Relaxed structures from a DFT study of an adlayer of CHC on Si-terminated NiSi2(111)

They can include metastable forms and reference structures, such as a clean host or a free molecule. Learned potentials proposed many of the starting structures, and made any amorphous part.

A slab (C30H15Ni36Si72), relaxed in rev-vdW-DF2 with the first 54 atoms held:
153
Lattice="11.5344 0 0 -5.7672 9.9891 0 0 0 30" pbc="T T F"
Si 0 2.22 6
Si 3.845 2.22 6
Si 7.69 2.22 6
Si -1.922 5.55 6
Si 1.922 5.55 6
Si 5.767 5.55 6
Si -3.845 8.879 6
Si 0 8.879 6
Si 3.845 8.879 6
Ni 1.922 1.11 6.785
Ni 5.767 1.11 6.785
Ni 9.612 1.11 6.785
Ni 0 4.44 6.785
Ni 3.845 4.44 6.785
Ni 7.69 4.44 6.785
Ni -1.922 7.769 6.785
Ni 1.922 7.769 6.785
Ni 5.767 7.769 6.785
Si 0 0 7.57
Si 3.845 0 7.57
Si 7.69 0 7.57
Si -1.922 3.33 7.57
Si 1.922 3.33 7.57
Si 5.767 3.33 7.57
Si -3.845 6.659 7.57
Si 0 6.659 7.57
Si 3.845 6.659 7.57
Si 1.922 1.11 9.139
Si 5.767 1.11 9.139
Si 9.612 1.11 9.139
Si 0 4.44 9.139
Si 3.845 4.44 9.139
Si 7.69 4.44 9.139
Si -1.922 7.769 9.139
Si 1.922 7.769 9.139
Si 5.767 7.769 9.139
Ni 0 0 9.924
Ni 3.845 0 9.924
Ni 7.69 0 9.924
Ni -1.922 3.33 9.924
Ni 1.922 3.33 9.924
Ni 5.767 3.33 9.924
Ni -3.845 6.659 9.924
Ni 0 6.659 9.924
Ni 3.845 6.659 9.924
Si 0 2.22 10.709
Si 3.845 2.22 10.709
Si 7.69 2.22 10.709
Si -1.922 5.55 10.709
Si 1.922 5.55 10.709
Si 5.767 5.55 10.709
Si -3.845 8.879 10.709
Si 0 8.879 10.709
Si 3.845 8.879 10.709
Si 7.716 0.033 12.279
Si -1.914 3.338 12.275
Si 1.958 3.305 12.271
Si 5.786 3.332 12.318
Si -0.015 6.646 12.257
Si 7.648 6.606 12.307
Si 3.833 6.684 12.298
Si -5.753 9.965 12.283
Si -1.89 9.967 12.278
Ni 0.022 2.221 12.969
Ni 7.746 2.245 13.018
Ni 1.897 5.55 13.044
Ni -3.795 8.827 13.036
Ni 0.027 8.841 12.993
Ni 3.87 2.162 13.111
Ni -1.953 5.559 13.094
Ni 5.681 5.568 13.128
Ni 3.861 8.927 13.061
Si 1.903 1.078 13.838
Si 5.869 1.094 13.799
Si -0.024 4.448 13.797
Si 3.715 4.371 13.915
Si -1.85 7.773 13.931
Si 1.966 7.804 13.868
Si 9.591 1.153 14.017
Si 7.634 4.394 14.004
Si 5.789 7.803 13.993
Si -0.076 2.331 15.226
Si 5.53 5.156 15.399
Si 1.935 5.629 15.397
Si -3.663 8.933 15.37
Si 0.132 8.929 15.353
Si -1.995 5.629 15.457
Si 3.952 8.924 15.456
Si 3.678 2.027 15.55
Ni 6.189 1.062 16.001
Ni -0.055 4.552 16.027
Ni 1.623 1.015 16.086
Si 7.968 2.386 16.246
Ni 3.685 4.209 16.249
Ni 2.084 7.792 16.174
Ni 7.619 4.748 16.274
Ni -1.793 7.875 16.268
Ni 9.92 1.085 16.382
Ni 5.928 8.284 16.371
C 6.059 6.367 16.681
C 1.824 4.398 16.949
C 4.533 0.987 16.954
C -0.826 6.05 17.016
Si 2.18 9.939 16.969
Si -3.688 6.975 17.079
Si 0.832 2.823 17.383
Si 0.273 7.468 17.431
C 5.392 1.787 17.722
C 5.185 6.86 17.713
C 8.006 3.433 17.802
Si -2.049 9.53 17.849
Si 5.163 3.603 17.911
C 2.629 5.009 17.935
Si 3.286 6.774 17.864
C 2.007 0.323 18.037
C -0.815 2.166 18.045
C -0.834 5.006 17.977
C 2.098 1.713 18.077
H 3.08 2.179 18.193
C 6.906 4.189 18.198
Si -5.408 9.513 18.33
C 10.577 0.828 18.421
H 5.801 1.345 18.638
Si -1.878 3.599 18.558
H 5.621 6.964 18.719
C 7.69 0.113 18.767
H -0.064 5.149 18.76
H 2.699 4.514 18.912
C -3.438 6.935 18.874
H 7.045 4.924 19
H 9.745 0.568 19.08
C 0.243 7.412 19.248
C 3.268 7.292 19.635
C -1.58 9.715 19.627
C 4.619 3.721 19.685
C 7.51 0.293 19.958
C -3.077 6.892 20.036
C 6.191 9.059 20.117
C -1.964 3.66 20.393
C 0.217 7.115 20.427
C 4.26 0.086 20.787
C 3.47 7.455 20.822
C 4.354 3.792 20.873
H 7.344 0.425 21.007
H -2.781 6.874 21.064
C 6.279 9.075 21.331
H 0.225 6.886 21.473
C -2.015 3.637 21.609
H 4.34 0.4 21.808
H 4.098 3.869 21.91
H 3.636 7.639 21.863
H -5.17 9.054 22.398
H -2.067 3.612 22.679

A slab (C30H15Ni36Si72), relaxed in rev-vdW-DF2 with the first 54 atoms held:
153
Lattice="11.5344 0 0 -5.7672 9.9891 0 0 0 30" pbc="T T F"
Si 0 2.22 6
Si 3.845 2.22 6
Si 7.69 2.22 6
Si -1.922 5.55 6
Si 1.922 5.55 6
Si 5.767 5.55 6
Si -3.845 8.879 6
Si 0 8.879 6
Si 3.845 8.879 6
Ni 1.922 1.11 6.785
Ni 5.767 1.11 6.785
Ni 9.612 1.11 6.785
Ni 0 4.44 6.785
Ni 3.845 4.44 6.785
Ni 7.69 4.44 6.785
Ni -1.922 7.769 6.785
Ni 1.922 7.769 6.785
Ni 5.767 7.769 6.785
Si 0 0 7.57
Si 3.845 0 7.57
Si 7.69 0 7.57
Si -1.922 3.33 7.57
Si 1.922 3.33 7.57
Si 5.767 3.33 7.57
Si -3.845 6.659 7.57
Si 0 6.659 7.57
Si 3.845 6.659 7.57
Si 1.922 1.11 9.139
Si 5.767 1.11 9.139
Si 9.612 1.11 9.139
Si 0 4.44 9.139
Si 3.845 4.44 9.139
Si 7.69 4.44 9.139
Si -1.922 7.769 9.139
Si 1.922 7.769 9.139
Si 5.767 7.769 9.139
Ni 0 0 9.924
Ni 3.845 0 9.924
Ni 7.69 0 9.924
Ni -1.922 3.33 9.924
Ni 1.922 3.33 9.924
Ni 5.767 3.33 9.924
Ni -3.845 6.659 9.924
Ni 0 6.659 9.924
Ni 3.845 6.659 9.924
Si 0 2.22 10.709
Si 3.845 2.22 10.709
Si 7.69 2.22 10.709
Si -1.922 5.55 10.709
Si 1.922 5.55 10.709
Si 5.767 5.55 10.709
Si -3.845 8.879 10.709
Si 0 8.879 10.709
Si 3.845 8.879 10.709
Si 0.002 6.638 12.238
Si 7.708 0.078 12.31
Si 1.957 3.296 12.266
Si 5.805 3.338 12.345
Si 9.605 3.329 12.296
Si 7.659 6.615 12.286
Si 3.811 6.697 12.274
Si -5.742 9.951 12.271
Si -1.9 9.952 12.265
Ni 0.02 2.207 12.966
Ni 1.902 5.536 13.04
Ni -3.796 8.82 13.044
Ni 0.028 8.822 12.977
Ni 3.871 2.148 13.101
Ni -1.931 5.566 13.055
Ni 5.662 5.615 13.08
Ni 3.848 8.938 13.06
Ni 7.775 2.287 13.327
Si 5.815 1.041 13.782
Si 1.916 1.073 13.847
Si -0.017 4.44 13.781
Si 3.727 4.363 13.881
Si -1.837 7.775 13.94
Si 1.961 7.782 13.853
Si 9.698 1.106 14.013
Si 7.616 4.533 13.993
Si 5.798 7.809 14.002
Si -0.016 2.306 15.232
Si 5.516 5.261 15.34
Si 0.147 8.884 15.335
Si 1.948 5.612 15.389
Si -1.941 5.672 15.414
Si 3.958 8.823 15.432
Si -3.648 8.938 15.374
Si 3.696 2.021 15.548
Si 8.104 2.17 15.813
Ni 6.191 1.011 15.969
Ni -0.033 4.522 16.004
Ni 1.667 1.013 16.108
Ni 3.731 4.215 16.2
Ni 7.609 5.065 16.228
Ni 2.091 7.769 16.167
Ni -1.763 7.881 16.292
Ni 10.084 0.898 16.363
Ni 5.943 8.342 16.419
C 6.085 6.409 16.677
C 4.549 0.971 16.942
C 1.868 4.386 16.938
Si 2.223 9.941 16.927
C -0.804 6.018 17.003
C 8.14 3.424 17.232
Si -3.678 7.123 17.164
Si 0.891 2.815 17.389
Si 0.289 7.439 17.432
C 5.412 1.766 17.701
C 5.208 6.868 17.717
Si 5.269 3.594 17.785
C 7.059 4.07 17.868
C -0.837 4.962 17.946
C 2.692 4.991 17.91
Si 3.313 6.769 17.853
Si -2.007 9.525 17.866
C -0.757 2.104 17.986
C 2.061 0.334 18.066
C 2.157 1.725 18.105
H 3.141 2.189 18.214
Si -1.906 3.51 18.295
Si -5.334 9.512 18.401
C 10.639 0.797 18.451
H 5.817 1.345 18.627
C 7.73 0.147 18.715
H 5.639 6.951 18.728
H 7.297 4.619 18.791
H -0.114 5.087 18.774
H 2.794 4.48 18.877
C -3.475 6.929 18.953
H 9.781 0.554 19.082
C 0.254 7.377 19.248
C 4.859 3.885 19.572
C 3.272 7.309 19.616
C -1.529 9.708 19.64
C 7.527 0.296 19.906
C 9.213 3.498 20.089
C -3.121 6.734 20.102
C 6.254 9.04 20.18
C 0.204 7.081 20.426
C 4.299 0.077 20.802
C 4.678 4.059 20.764
C 3.464 7.515 20.799
H 7.344 0.412 20.954
H -2.834 6.579 21.121
C 9.007 3.431 21.287
C -5.211 9.05 21.395
H 0.194 6.859 21.474
H 4.367 0.385 21.826
H 4.497 4.232 21.805
H 3.621 7.735 21.834
H 8.81 3.371 22.338
H -5.137 9.02 22.463

A slab (C30H15Ni36Si72), relaxed in rev-vdW-DF2 with the first 54 atoms held:
153
Lattice="11.5344 0 0 -5.7672 9.9891 0 0 0 30" pbc="T T F"
Si 0 2.22 6
Si 3.845 2.22 6
Si 7.69 2.22 6
Si -1.922 5.55 6
Si 1.922 5.55 6
Si 5.767 5.55 6
Si -3.845 8.879 6
Si 0 8.879 6
Si 3.845 8.879 6
Ni 1.922 1.11 6.785
Ni 5.767 1.11 6.785
Ni 9.612 1.11 6.785
Ni 0 4.44 6.785
Ni 3.845 4.44 6.785
Ni 7.69 4.44 6.785
Ni -1.922 7.769 6.785
Ni 1.922 7.769 6.785
Ni 5.767 7.769 6.785
Si 0 0 7.57
Si 3.845 0 7.57
Si 7.69 0 7.57
Si -1.922 3.33 7.57
Si 1.922 3.33 7.57
Si 5.767 3.33 7.57
Si -3.845 6.659 7.57
Si 0 6.659 7.57
Si 3.845 6.659 7.57
Si 1.922 1.11 9.139
Si 5.767 1.11 9.139
Si 9.612 1.11 9.139
Si 0 4.44 9.139
Si 3.845 4.44 9.139
Si 7.69 4.44 9.139
Si -1.922 7.769 9.139
Si 1.922 7.769 9.139
Si 5.767 7.769 9.139
Ni 0 0 9.924
Ni 3.845 0 9.924
Ni 7.69 0 9.924
Ni -1.922 3.33 9.924
Ni 1.922 3.33 9.924
Ni 5.767 3.33 9.924
Ni -3.845 6.659 9.924
Ni 0 6.659 9.924
Ni 3.845 6.659 9.924
Si 0 2.22 10.709
Si 3.845 2.22 10.709
Si 7.69 2.22 10.709
Si -1.922 5.55 10.709
Si 1.922 5.55 10.709
Si 5.767 5.55 10.709
Si -3.845 8.879 10.709
Si 0 8.879 10.709
Si 3.845 8.879 10.709
Si 7.72 0.02 12.293
Si -1.916 3.335 12.274
Si 1.943 3.314 12.264
Si 5.796 3.319 12.311
Si 7.658 6.627 12.296
Si -0.031 6.657 12.266
Si 3.832 6.703 12.304
Si -5.747 9.978 12.287
Si -1.892 9.957 12.284
Ni 0.019 2.24 12.981
Ni 7.741 2.235 13.024
Ni 1.878 5.573 13.031
Ni -3.812 8.835 13.039
Ni 0.024 8.847 13.009
Ni 3.869 2.163 13.085
Ni -1.963 5.549 13.068
Ni 5.703 5.577 13.079
Ni 3.878 8.933 13.065
Si 1.908 1.082 13.829
Si 5.868 1.067 13.834
Si 3.721 4.404 13.794
Si -0.031 4.466 13.841
Si -1.865 7.769 13.935
Si 1.975 7.817 13.89
Si 9.618 1.161 14.018
Si 7.657 4.393 13.988
Si 5.794 7.793 13.991
Si -0.002 2.344 15.259
Si 5.544 5.104 15.313
Si -1.983 5.605 15.444
Si 1.959 5.6 15.419
Si -3.698 8.928 15.412
Si 3.866 1.978 15.487
Si 0.133 8.824 15.455
Si 3.999 8.931 15.486
Ni 6.127 1.028 16.026
Ni 1.793 1.111 16.068
Ni 3.679 4.155 16.077
Ni -0.066 4.593 16.078
Si 7.921 2.351 16.15
Ni -1.812 7.758 16.243
Ni 2.141 7.793 16.181
Ni 9.9 1.142 16.325
Ni 7.608 4.713 16.273
Ni 5.918 8.105 16.378
C 6.115 6.193 16.683
C 4.492 0.908 17.009
Si 2.156 9.932 16.963
C 1.914 4.486 17.076
C -0.776 6.154 17.149
Si -3.669 6.919 17.106
Si 0.926 2.88 17.424
C 7.955 3.34 17.746
C 5.249 6.641 17.73
C 5.289 1.739 17.784
Si 5.073 3.568 17.832
Si 0.808 6.929 17.799
Si -2.102 9.427 17.837
Si 3.389 6.791 17.91
C 1.981 0.305 17.973
C -0.779 2.199 17.987
C -0.916 5.021 17.985
C 2.115 1.687 18.119
C 6.849 4.078 18.155
C 2.052 5.47 18.184
Si -5.441 9.497 18.225
C 10.575 0.851 18.322
H 3.094 2.111 18.349
Si -1.936 3.567 18.503
H 5.688 1.333 18.721
H 5.696 6.782 18.727
C 7.671 0.184 18.751
H -0.14 5 18.788
C -3.469 6.822 18.907
H 9.737 0.602 18.979
H 6.986 4.792 18.977
H 2.025 5.059 19.203
C 4.398 3.903 19.524
C 0.356 7.426 19.5
C 3.414 7.542 19.583
C -1.666 9.646 19.623
C 7.467 0.448 19.923
C 6.219 9.119 20.032
C -3.185 6.772 20.089
C -2.029 3.591 20.34
C 4.141 0.12 20.749
C 4.059 4.114 20.676
C 0.042 7.321 20.67
C 3.519 7.83 20.758
H 7.286 0.654 20.958
H -2.954 6.738 21.133
C -5.128 9.195 21.233
C 9.469 3.545 21.556
H 4.195 0.514 21.744
H 3.732 4.324 21.674
H -0.237 7.307 21.704
H 3.605 8.143 21.778
H -4.963 9.224 22.29
H 9.436 3.503 22.625

A slab (C30H15Ni36Si72), relaxed in rev-vdW-DF2 with the first 54 atoms held:
153
Lattice="11.5344 0 0 -5.7672 9.9891 0 0 0 30" pbc="T T F"
Si 0 2.22 6
Si 3.845 2.22 6
Si 7.69 2.22 6
Si -1.922 5.55 6
Si 1.922 5.55 6
Si 5.767 5.55 6
Si -3.845 8.879 6
Si 0 8.879 6
Si 3.845 8.879 6
Ni 1.922 1.11 6.785
Ni 5.767 1.11 6.785
Ni 9.612 1.11 6.785
Ni 0 4.44 6.785
Ni 3.845 4.44 6.785
Ni 7.69 4.44 6.785
Ni -1.922 7.769 6.785
Ni 1.922 7.769 6.785
Ni 5.767 7.769 6.785
Si 0 0 7.57
Si 3.845 0 7.57
Si 7.69 0 7.57
Si -1.922 3.33 7.57
Si 1.922 3.33 7.57
Si 5.767 3.33 7.57
Si -3.845 6.659 7.57
Si 0 6.659 7.57
Si 3.845 6.659 7.57
Si 1.922 1.11 9.139
Si 5.767 1.11 9.139
Si 9.612 1.11 9.139
Si 0 4.44 9.139
Si 3.845 4.44 9.139
Si 7.69 4.44 9.139
Si -1.922 7.769 9.139
Si 1.922 7.769 9.139
Si 5.767 7.769 9.139
Ni 0 0 9.924
Ni 3.845 0 9.924
Ni 7.69 0 9.924
Ni -1.922 3.33 9.924
Ni 1.922 3.33 9.924
Ni 5.767 3.33 9.924
Ni -3.845 6.659 9.924
Ni 0 6.659 9.924
Ni 3.845 6.659 9.924
Si 0 2.22 10.709
Si 3.845 2.22 10.709
Si 7.69 2.22 10.709
Si -1.922 5.55 10.709
Si 1.922 5.55 10.709
Si 5.767 5.55 10.709
Si -3.845 8.879 10.709
Si 0 8.879 10.709
Si 3.845 8.879 10.709
Si 3.866 0.001 12.266
Si 7.728 0.026 12.274
Si -1.891 3.324 12.285
Si 1.92 3.311 12.262
Si 5.808 3.305 12.293
Si 7.667 6.624 12.316
Si -0.024 6.665 12.266
Si 3.834 6.68 12.303
Si -5.751 9.969 12.295
Ni 0.026 2.191 13.047
Ni 3.847 2.204 13.049
Ni 7.761 2.226 12.995
Ni 1.874 5.551 13.038
Ni -3.802 8.855 13.046
Ni 0.011 8.89 12.99
Ni 5.703 5.533 13.087
Ni -1.941 5.556 13.074
Ni 3.86 8.919 13.091
Si 1.923 7.797 13.817
Si 1.963 1.09 13.933
Si 5.871 1.138 13.853
Si -0.029 4.425 13.858
Si 3.702 4.403 13.872
Si -1.867 7.783 13.916
Si 5.816 7.758 13.945
Si 7.687 4.354 13.961
Si 9.591 1.153 14.092
Si 0.05 2.229 15.347
Si 5.619 5.056 15.321
Si 3.973 2.15 15.4
Si -1.929 5.603 15.445
Si 1.934 5.551 15.404
Si 0.11 8.911 15.355
Si 4.029 8.901 15.439
Si -3.73 8.954 15.425
Ni 5.973 1.118 16.083
Si 7.905 2.261 16.131
Ni -0.012 4.607 16.105
Ni 2.094 7.692 16.077
Ni 2.093 1.135 16.249
Ni 7.689 4.624 16.247
Ni -1.813 7.796 16.23
Ni 3.729 4.246 16.257
Ni 5.933 8.004 16.295
Ni 9.893 1.036 16.404
C 6.297 6.119 16.658
C 4.254 0.92 16.982
C 2.951 9.323 17.028
C 1.789 4.352 17.079
C -0.74 6.187 17.097
Si -3.575 6.858 17.103
Si 3.558 6.518 17.424
Si 0.979 2.724 17.505
Si 1.288 9.968 17.641
C 8.069 3.278 17.721
C 5.372 6.548 17.657
Si 0.301 7.666 17.676
C 5.079 1.701 17.834
C 3.009 8.211 17.937
Si -2.175 9.375 17.859
C -0.739 2.179 18.036
Si 5.144 3.534 17.952
C 2.647 5.001 17.987
C -0.825 5.089 17.983
C 1.894 0.193 18.128
C 6.948 3.997 18.128
Si 5.968 9.407 18.15
C 10.543 0.852 18.365
C 2.083 1.567 18.393
Si -1.836 3.613 18.487
H 5.714 6.754 18.679
H 5.331 1.246 18.805
H 3.049 1.922 18.762
H -0.086 5.174 18.806
H 7.096 4.746 18.918
C -3.416 6.789 18.91
H 2.505 8.299 18.913
H 9.672 0.641 18.996
H 2.785 4.572 18.985
C 7.422 0.604 19.343
C 0.614 7.137 19.44
C -1.57 9.409 19.604
C 4.719 3.842 19.743
C 5.665 8.695 19.837
C -3.144 6.79 20.097
C -1.915 3.704 20.327
C 7.599 0.949 20.498
C 0.919 6.825 20.579
C -1.295 9.602 20.775
C 4.524 4.014 20.934
C 5.301 8.314 20.936
H -2.9 6.803 21.139
H 7.79 1.294 21.494
C -1.879 3.763 21.543
H 1.173 6.553 21.584
H -1.004 9.746 21.795
H 5.008 7.963 21.904
H 4.344 4.155 21.981
H -1.855 3.81 22.612

A slab (C32H16Ni36Si72), relaxed in rev-vdW-DF2 with the first 54 atoms held:
156
Lattice="11.5344 0 0 -5.7672 9.9891 0 0 0 30" pbc="T T F"
Si 0 2.22 6
Si 3.845 2.22 6
Si 7.69 2.22 6
Si -1.922 5.55 6
Si 1.922 5.55 6
Si 5.767 5.55 6
Si -3.845 8.879 6
Si 0 8.879 6
Si 3.845 8.879 6
Ni 1.922 1.11 6.785
Ni 5.767 1.11 6.785
Ni 9.612 1.11 6.785
Ni 0 4.44 6.785
Ni 3.845 4.44 6.785
Ni 7.69 4.44 6.785
Ni -1.922 7.769 6.785
Ni 1.922 7.769 6.785
Ni 5.767 7.769 6.785
Si 0 0 7.57
Si 3.845 0 7.57
Si 7.69 0 7.57
Si -1.922 3.33 7.57
Si 1.922 3.33 7.57
Si 5.767 3.33 7.57
Si -3.845 6.659 7.57
Si 0 6.659 7.57
Si 3.845 6.659 7.57
Si 1.922 1.11 9.139
Si 5.767 1.11 9.139
Si 9.612 1.11 9.139
Si 0 4.44 9.139
Si 3.845 4.44 9.139
Si 7.69 4.44 9.139
Si -1.922 7.769 9.139
Si 1.922 7.769 9.139
Si 5.767 7.769 9.139
Ni 0 0 9.924
Ni 3.845 0 9.924
Ni 7.69 0 9.924
Ni -1.922 3.33 9.924
Ni 1.922 3.33 9.924
Ni 5.767 3.33 9.924
Ni -3.845 6.659 9.924
Ni 0 6.659 9.924
Ni 3.845 6.659 9.924
Si 0 2.22 10.709
Si 3.845 2.22 10.709
Si 7.69 2.22 10.709
Si -1.922 5.55 10.709
Si 1.922 5.55 10.709
Si 5.767 5.55 10.709
Si -3.845 8.879 10.709
Si 0 8.879 10.709
Si 3.845 8.879 10.709
Si 3.832 0.04 12.303
Si -1.88 3.309 12.268
Si 1.951 3.345 12.283
Si 5.785 3.301 12.29
Si 7.676 6.633 12.287
Si 0.008 6.653 12.284
Si 3.838 6.654 12.273
Si -5.76 9.984 12.272
Si 1.943 9.969 12.254
Ni 0.042 2.217 13.026
Ni 7.753 2.174 13.01
Ni 5.74 5.519 13.05
Ni -3.855 8.864 13.049
Ni -0.005 8.91 13.011
Ni -1.93 5.516 13.068
Ni 1.922 5.57 13.085
Ni 3.847 8.884 13.063
Ni 3.855 2.271 13.154
Si -1.913 7.726 13.781
Si 1.953 1.131 13.926
Si 5.789 1.126 13.869
Si 0.018 4.442 13.903
Si 7.681 4.374 13.884
Si 5.748 7.732 13.868
Si 1.895 7.805 13.902
Si 9.686 1.091 13.953
Si 3.805 4.496 14.02
Si 7.782 2.152 15.34
Si -3.811 8.784 15.347
Si 0.044 2.238 15.367
Si 5.782 5.402 15.38
Si -0.081 8.873 15.353
Si -1.941 5.344 15.47
Si 1.986 5.633 15.492
Si 3.837 8.841 15.466
Si 3.891 2.35 15.577
Ni -1.934 7.664 16.014
Ni 5.791 1.073 16.116
Ni 5.775 7.723 16.137
Ni 1.908 0.999 16.247
Ni 7.677 4.252 16.165
Ni 0.124 4.486 16.166
Ni 1.883 7.809 16.206
Ni 9.805 1.053 16.257
Ni 3.923 4.525 16.481
Si -5.641 9.778 16.843
C -3.687 7.464 16.899
C 1.068 9.48 16.885
C 4.104 1.062 17.092
C 1.874 4.277 17.134
C -0.979 5.884 17.091
C 5.239 6.027 17.215
Si 7.797 1.032 17.485
Si 1.13 2.595 17.723
C 8.051 2.947 17.672
Si 7.059 5.939 17.668
C 4.652 7.181 17.808
C -2.814 8.156 17.869
C 0.802 8.506 17.887
Si 2.909 0.001 17.988
C 5.026 1.711 17.966
C -0.687 1.945 18.049
C -0.903 4.8 18.002
Si -0.728 7.493 18.004
C 10.643 0.564 18.146
Si 5.2 3.54 18.108
C 7.053 3.909 18.1
C 2.593 5.034 18.059
Si 2.83 6.896 18.053
Si -1.845 3.286 18.5
H 5.165 7.599 18.687
H 9.973 0.065 18.852
H 5.27 1.165 18.891
H -0.272 5.028 18.881
H -2.891 7.713 18.878
H 1.234 8.702 18.878
H 2.806 4.571 19.033
H 7.358 4.33 19.082
C 7.759 0.752 19.32
C 7.115 6.454 19.46
C 1.341 2.824 19.556
C 3.022 0.284 19.784
C -0.815 7.148 19.804
C 4.821 3.909 19.876
C 2.71 7.283 19.861
C 9.373 3.544 20.296
C 7.707 0.735 20.537
C 7.041 6.804 20.624
C 1.191 3.096 20.734
C 3.213 0.283 20.985
C -0.829 6.932 21
C 4.625 4.115 21.06
C 2.772 7.441 21.067
C 9.089 3.8 21.451
H 7.672 0.722 21.606
H 6.985 7.117 21.646
H 1.078 3.323 21.775
H 3.379 0.327 22.042
H -0.84 6.721 22.05
H 4.431 4.316 22.093
H 2.804 7.6 22.125
H 8.82 4.016 22.465

A slab (C32H16Ni36Si72), relaxed in rev-vdW-DF2 with the first 54 atoms held:
156
Lattice="11.5344 0 0 -5.7672 9.9891 0 0 0 30" pbc="T T F"
Si 0 2.22 6
Si 3.845 2.22 6
Si 7.69 2.22 6
Si -1.922 5.55 6
Si 1.922 5.55 6
Si 5.767 5.55 6
Si -3.845 8.879 6
Si 0 8.879 6
Si 3.845 8.879 6
Ni 1.922 1.11 6.785
Ni 5.767 1.11 6.785
Ni 9.612 1.11 6.785
Ni 0 4.44 6.785
Ni 3.845 4.44 6.785
Ni 7.69 4.44 6.785
Ni -1.922 7.769 6.785
Ni 1.922 7.769 6.785
Ni 5.767 7.769 6.785
Si 0 0 7.57
Si 3.845 0 7.57
Si 7.69 0 7.57
Si -1.922 3.33 7.57
Si 1.922 3.33 7.57
Si 5.767 3.33 7.57
Si -3.845 6.659 7.57
Si 0 6.659 7.57
Si 3.845 6.659 7.57
Si 1.922 1.11 9.139
Si 5.767 1.11 9.139
Si 9.612 1.11 9.139
Si 0 4.44 9.139
Si 3.845 4.44 9.139
Si 7.69 4.44 9.139
Si -1.922 7.769 9.139
Si 1.922 7.769 9.139
Si 5.767 7.769 9.139
Ni 0 0 9.924
Ni 3.845 0 9.924
Ni 7.69 0 9.924
Ni -1.922 3.33 9.924
Ni 1.922 3.33 9.924
Ni 5.767 3.33 9.924
Ni -3.845 6.659 9.924
Ni 0 6.659 9.924
Ni 3.845 6.659 9.924
Si 0 2.22 10.709
Si 3.845 2.22 10.709
Si 7.69 2.22 10.709
Si -1.922 5.55 10.709
Si 1.922 5.55 10.709
Si 5.767 5.55 10.709
Si -3.845 8.879 10.709
Si 0 8.879 10.709
Si 3.845 8.879 10.709
Si 7.729 0.006 12.244
Si 0.013 0 12.252
Si 3.858 0.018 12.318
Si -1.89 3.339 12.272
Si 1.958 3.315 12.307
Si 5.801 3.313 12.328
Si 3.862 6.625 12.285
Si 7.678 6.641 12.303
Si 0.025 6.652 12.296
Ni 0.025 2.196 13.003
Ni 7.753 2.201 13.018
Ni -1.92 5.546 12.987
Ni -3.859 8.902 13.021
Ni 0.062 8.91 13.008
Ni 3.863 8.886 13.024
Ni 1.951 5.531 13.083
Ni 5.769 5.516 13.09
Ni 3.863 2.224 13.185
Si -1.915 7.75 13.749
Si -0.031 4.436 13.841
Si 1.945 7.793 13.849
Si 5.805 1.108 13.898
Si 5.766 7.744 13.869
Si 1.913 1.133 13.983
Si 9.654 1.101 13.965
Si 7.797 4.448 14.038
Si 3.854 4.42 14.072
Si 7.748 2.158 15.329
Si -0.07 2.297 15.345
Si -3.922 8.87 15.37
Si -0.092 8.861 15.354
Si 3.805 8.881 15.393
Si 5.788 5.376 15.454
Si 2.054 5.611 15.454
Si 3.78 2.199 15.793
Ni -2.003 7.818 15.925
Ni 5.855 1.03 16.146
Ni 0.037 4.618 16.075
Ni 5.665 7.697 16.114
Ni 1.934 7.769 16.125
Ni 1.734 1.103 16.23
Ni 9.644 1.066 16.254
Ni 7.627 4.194 16.311
Si -2.021 5.459 16.436
Ni 3.881 4.454 16.558
C 1.06 9.293 16.915
C 1.768 4.386 17.06
C 4.305 0.943 17.268
C 5.237 6.075 17.254
C -2.938 6.907 17.306
Si -5.47 9.53 17.258
Si 7.651 1.099 17.564
Si 0.518 2.909 17.761
C -0.717 5.404 17.834
C 4.563 7.211 17.788
C 8.017 3.021 17.918
Si 7.03 6.021 17.858
C 10.388 0.357 18.022
C 5.245 1.683 18.033
C 1.003 8.252 17.964
C 10.527 1.728 18.111
C 2.469 5.033 18.074
Si 2.762 6.882 18.146
C 1.699 0.333 18.171
Si 5.176 3.534 18.186
C 6.997 4.006 18.283
C -2.171 7.804 18.272
Si -2.356 9.659 18.316
C 1.786 1.72 18.365
Si -0.437 7.124 18.52
C -0.514 4.272 18.748
H 5.026 7.631 18.694
H 3.954 9.777 18.682
H 2.712 2.131 18.798
Si 9.582 3.057 18.942
H 1.442 8.659 18.895
H 5.532 1.231 18.997
H 2.546 4.535 19.053
H 7.241 4.418 19.288
H -2.614 7.652 19.285
C 7.724 0.626 19.362
C 6.922 6.667 19.602
H -0.102 4.548 19.734
C 4.605 3.81 19.919
C 2.889 7.194 19.973
C 3.907 0.009 20.066
C -0.27 6.905 20.339
C 7.72 0.46 20.569
C 9.178 3.192 20.726
C 6.915 7.121 20.733
C 4.246 3.967 21.073
C 3.194 7.374 21.137
C 4.173 0.233 21.232
C -0.328 6.636 21.524
H 7.729 0.309 21.629
H 6.907 7.528 21.724
C 8.915 3.486 21.879
H 3.914 4.121 22.079
H 3.431 7.532 22.169
H 4.425 0.435 22.252
H -0.354 6.405 22.569
H 8.666 3.724 22.893
